Relaxed structures: Fm-3m CaF2(110) on Pnma GdGaO3(001)

2 cells of CaF2(110) on 1 of GdGaO3(001), with [001] along [100]; the film is strained by +1.9% and −1.3% in the plane and +0.0% along its normal. The learned potential PET-MAD placed the film on the substrate, for up to three pairs of terminations. DFT then relaxed up to 6 Å on each side of the interface, with the rest of the substrate held and the rest of the film rigid, and the same atoms of each slab alone.

The interface (20 Ca, 40 F, 14 Ga, 14 Gd and 42 O atoms), relaxed in r2SCAN+rVV10:
130
Lattice="5.5285 0 0 0 7.5784 0 0 0 50.4" pbc="T T F"
O 1.831 0.176 6.736
O 1.833 3.613 6.732
O 0.12 5.685 7.15
Gd 2.924 1.897 7.506
Gd 2.43 5.685 7.54
Ga 0.165 3.82 7.636
Ga 0.165 7.55 7.639
O 5.217 1.896 7.82
O 3.902 4.176 8.586
O 3.904 7.19 8.586
O 1.075 4.144 9.296
O 1.078 7.218 9.295
O 2.538 1.894 9.649
Gd 5.154 5.683 10.074
Ga 2.778 3.797 10.195
Ga 2.779 7.571 10.195
Gd 0.343 1.895 10.305
O 2.974 5.684 10.756
O 4.409 0.439 11.251
O 4.408 3.35 11.251
O 1.659 0.392 11.786
O 1.659 3.397 11.786
O 0.166 5.684 12.306
Gd 3.112 1.895 12.745
Ga 0 0 12.834
Ga 0 3.789 12.834
Gd 2.416 5.684 12.922
O 5.362 1.895 13.361
O 3.869 4.181 13.881
O 3.869 7.186 13.881
O 1.105 4.181 14.429
O 1.105 7.186 14.429
O 2.598 1.895 14.949
Gd 5.181 5.684 15.388
Ga 2.764 0 15.476
Ga 2.764 3.789 15.476
Gd 0.348 1.895 15.565
O 2.93 5.684 16.004
O 4.423 0.392 16.524
O 4.423 3.397 16.524
O 1.659 0.392 17.071
O 1.659 3.397 17.071
O 0.166 5.684 17.591
Gd 3.112 1.895 18.031
Ga 0 0 18.119
Ga 0 3.789 18.119
Gd 2.416 5.684 18.207
O 5.362 1.895 18.646
O 3.865 4.191 19.135
O 3.865 7.177 19.135
O 1.131 4.179 19.717
O 1.131 7.189 19.717
O 2.589 1.895 20.271
Gd 5.17 5.684 20.635
Ga 2.761 3.792 20.771
Ga 2.761 7.576 20.771
Gd 0.364 1.895 20.863
O 2.939 5.684 21.313
O 4.486 0.271 21.616
O 4.485 3.519 21.615
O 1.667 0.345 22.458
O 1.667 3.445 22.457
O 0.277 5.684 23.069
Ga 5.391 0.022 23.245
Ga 5.391 3.767 23.245
Gd 2.541 5.685 23.53
Gd 2.998 1.895 23.624
O 5.34 1.894 23.671
O 3.819 3.995 24.276
O 3.819 7.374 24.276
F 2.507 1.896 25.836
F 2.376 5.685 26.108
Ca 3.882 3.826 26.501
F 5.144 5.685 26.52
Ca 3.882 7.545 26.5
F 5.08 1.896 26.629
F 2.418 0.049 28.242
F 2.418 3.744 28.242
Ca 1.049 5.685 28.242
Ca 0.982 1.896 28.334
F 5.214 3.823 28.425
F 5.214 7.548 28.425
F 2.381 1.897 30.232
F 2.388 5.686 30.186
F 5.15 1.896 30.253
Ca 3.781 3.797 30.251
F 5.159 5.686 30.269
Ca 3.781 7.574 30.251
F 2.391 0.003 32.151
F 5.138 0.002 32.152
Ca 1 1.897 32.151
F 2.391 3.792 32.151
F 5.138 3.791 32.152
Ca 1 5.686 32.151
Ca 3.765 0.003 34.071
F 2.374 1.896 34.071
F 5.155 1.897 34.07
Ca 3.765 3.792 34.071
F 2.374 5.685 34.071
F 5.155 5.686 34.07
F 2.391 0.003 35.989
F 5.138 0.002 35.99
Ca 1 1.897 35.99
F 2.391 3.792 35.989
F 5.138 3.791 35.99
Ca 1 5.686 35.99
Ca 3.765 0.003 37.909
F 2.374 1.896 37.909
F 5.155 1.897 37.909
Ca 3.765 3.792 37.909
F 2.374 5.685 37.909
F 5.155 5.686 37.909
F 2.391 0.001 39.839
F 5.141 0.001 39.839
Ca 1.001 1.897 39.803
F 2.391 3.79 39.839
F 5.141 3.79 39.839
Ca 1.001 5.686 39.803
F 2.384 1.895 41.722
F 5.141 1.894 41.723
F 2.384 5.684 41.722
F 5.141 5.683 41.723
Ca 3.764 0 41.834
Ca 3.764 3.789 41.834
Ca 1 1.894 43.49
Ca 1 5.683 43.49
F 2.306 0 43.682
F 2.306 3.789 43.682
F 5.224 3.788 43.687
F 5.224 7.577 43.687

The strained slab of Fm-3m CaF2(110) alone (20 Ca and 40 F atoms), relaxed in r2SCAN+rVV10:
60
Lattice="5.5285 0 0 0 7.5784 0 0 0 30.72" pbc="T T F"
F 2.452 1.897 6.723
F 5.073 1.897 6.723
F 2.452 5.687 6.723
F 5.073 5.687 6.724
Ca 3.762 0.003 6.899
Ca 3.762 3.792 6.899
Ca 0.998 1.898 8.566
Ca 0.998 5.687 8.567
F 2.377 0.003 8.673
F 5.147 0.003 8.673
F 2.377 3.792 8.673
F 5.147 3.792 8.673
Ca 3.762 0.004 10.593
F 2.374 1.899 10.558
F 5.151 1.898 10.558
Ca 3.762 3.793 10.593
F 2.373 5.688 10.558
F 5.151 5.688 10.558
F 2.388 0.005 12.481
F 5.135 0.004 12.482
Ca 0.997 1.9 12.482
F 2.388 3.794 12.481
F 5.135 3.793 12.482
Ca 0.997 5.689 12.482
Ca 3.761 0.005 14.401
F 2.37 1.899 14.401
F 5.152 1.899 14.4
Ca 3.761 3.794 14.401
F 2.37 5.688 14.401
F 5.152 5.689 14.4
F 2.388 0.005 16.32
F 5.135 0.004 16.32
Ca 0.997 1.9 16.32
F 2.388 3.794 16.32
F 5.135 3.793 16.32
Ca 0.997 5.689 16.32
Ca 3.761 0.005 18.239
F 2.37 1.899 18.24
F 5.152 1.899 18.239
Ca 3.761 3.794 18.239
F 2.37 5.688 18.24
F 5.152 5.689 18.239
Ca 0.998 1.899 20.133
Ca 0.998 5.689 20.133
F 2.388 0.003 20.17
F 5.137 0.003 20.17
F 2.388 3.792 20.17
F 5.137 3.793 20.17
F 2.38 1.897 22.052
F 5.138 1.897 22.053
F 2.38 5.686 22.052
F 5.138 5.686 22.053
Ca 3.76 0.002 22.164
Ca 3.76 3.792 22.164
Ca 0.996 1.896 23.82
Ca 0.996 5.685 23.82
F 2.302 0.002 24.013
F 5.221 0.001 24.018
F 2.302 3.791 24.013
F 5.221 3.79 24.018
